Relaxed surfaces of Sc2CdO (R-3m)

Miller indices refer to the conventional cell with roughly a = 3.2 Å, c = 21.8 Å. A slab's termination, or an adsorbate's site, needn't be the most stable one. Unless it was free, the lattice is the bulk crystal's, which may come from another functional.

A (10-14) slab (6 Cd, 6 O and 12 Sc atoms), relaxed in r2SCAN:
24
Lattice="3.237 0 0 0 8.2197 0 0 0 27.9448" pbc="T T F"
Sc 0 6.999 7.559
O 1.619 0.199 7.674
Cd 1.619 4.369 7.717
Sc 0 1.719 8.078
Sc 1.619 0.019 9.968
Cd 0 5.632 10.234
O 0 1.557 10.251
Sc 1.619 3.04 10.473
Sc 0 1.334 12.444
O 1.619 2.828 12.732
Cd 1.619 6.936 12.727
Sc 0 4.339 12.999
Sc 1.619 2.606 14.946
Cd 0 0.009 15.218
O 0 4.117 15.213
Sc 1.619 5.611 15.501
Sc 0 3.905 17.471
Cd 1.619 1.313 17.711
O 1.619 5.388 17.694
Sc 0 6.926 17.977
Sc 1.619 5.226 19.867
Cd 0 2.576 20.227
O 0 6.746 20.271
Sc 1.619 8.166 20.386

A (10-11) slab (12 Cd, 12 O and 24 Sc atoms), relaxed in r2SCAN:
48
Lattice="6.474 0 0 -1.6185 7.3801 0 0 0 31.5846" pbc="T T F"
O 1.615 4.025 7.817
Sc 0.025 5.108 8.305
Sc 3.216 5.094 8.296
Cd -0.018 0.166 9.041
Cd 3.258 0.163 9.082
Sc 1.618 2.659 9.318
Sc 4.86 2.672 9.469
O 0.047 3.972 10.193
O 3.192 3.963 10.191
Sc 4.854 5.232 11.032
Sc 1.62 5.261 11.108
Cd 1.6 0.431 11.647
Cd 4.872 0.4 11.701
Sc -0.021 2.95 12.197
Sc 3.259 2.94 12.198
O 1.619 4.246 13.035
O 4.856 4.245 13.048
Sc 3.243 5.549 13.806
Sc -0.006 5.559 13.796
Cd 0.002 0.717 14.391
Cd 3.234 0.71 14.375
Sc 1.619 3.246 15.005
Sc 4.854 3.241 15.009
O -0.002 4.578 15.788
O 3.239 4.577 15.797
Sc 1.618 5.909 16.579
Sc 4.857 5.914 16.575
Cd 1.621 1.064 17.21
Cd 4.853 1.057 17.194
Sc -0.006 3.606 17.778
Sc 3.243 3.596 17.788
O 1.618 4.909 18.55
O 4.855 4.909 18.537
Sc -0.022 6.214 19.387
Sc 3.258 6.205 19.388
Cd 3.256 1.344 19.938
Cd -0.017 1.375 19.884
Sc 1.617 3.894 20.477
Sc 4.857 3.922 20.553
O 0.045 5.191 21.393
O 3.19 5.183 21.391
Sc 4.851 6.483 22.115
Sc 1.619 6.496 22.267
Cd 1.598 1.612 22.503
Cd 4.874 1.609 22.544
Sc 3.212 4.047 23.28
Sc 0.021 4.061 23.288
O 1.622 5.13 23.767

A (10-17) slab (7 Cd, 7 O and 14 Sc atoms), relaxed in r2SCAN with the first 12 atoms held:
28
Lattice="3.237 0 0 -1.6185 9.8173 0 0 0 28.5993" pbc="T T F"
Cd 0 3.736 11.631
Sc 1.619 1.288 12.565
O 1.619 9.578 12.676
Sc 0 8.051 12.788
Cd 1.619 5.603 13.721
Sc 0 3.156 14.655
O 1.619 1.629 14.767
Sc 0 0.101 14.878
Cd 0 7.471 15.812
Sc 1.619 5.024 16.745
O 0 3.497 16.857
Sc 1.619 1.969 16.968
Cd 1.619 9.81 7.597
O 1.619 5.763 8.435
Sc 0 7.341 8.444
Sc 0 4.355 8.684
Cd 1.619 1.844 9.436
Sc 1.619 9.231 10.491
O 0 7.724 10.617
Sc 1.619 6.186 10.698
Cd 1.619 9.344 17.881
Sc 0 6.9 18.823
O 1.619 5.343 18.875
Sc 0 3.849 19.097
Cd 1.619 1.424 20.075
Sc 1.619 8.713 20.835
Sc 1.619 5.733 21.005
O 0 7.349 21.099

A (11-20) slab (7 Cd, 7 O and 14 Sc atoms), relaxed in r2SCAN:
28
Lattice="5.6067 0 0 1.8689 7.3207 0 0 0 24.611" pbc="T T F"
Sc 2.059 2.525 7.439
Sc 5.417 4.796 7.439
Cd 0 0 7.517
O 3.738 3.66 7.682
Cd 2.803 0 8.986
O 0.934 3.66 9
Sc 4.703 2.404 9.108
Sc 2.773 4.916 9.108
Sc 1.862 2.441 10.677
O 3.738 3.66 10.693
Sc 5.613 4.879 10.677
Cd 0 0 10.752
Cd 2.803 0 12.306
Sc 4.688 2.463 12.306
O 0.934 3.66 12.306
Sc 2.787 4.858 12.306
Cd 0 0 13.859
Sc 1.862 2.441 13.934
O 3.738 3.66 13.918
Sc 5.613 4.879 13.934
Sc 4.703 2.404 15.503
Sc 2.773 4.916 15.503
Cd 2.803 0 15.625
O 0.934 3.66 15.611
O 3.738 3.66 16.929
Cd 0 0 17.094
Sc 2.059 2.525 17.172
Sc 5.417 4.796 17.172
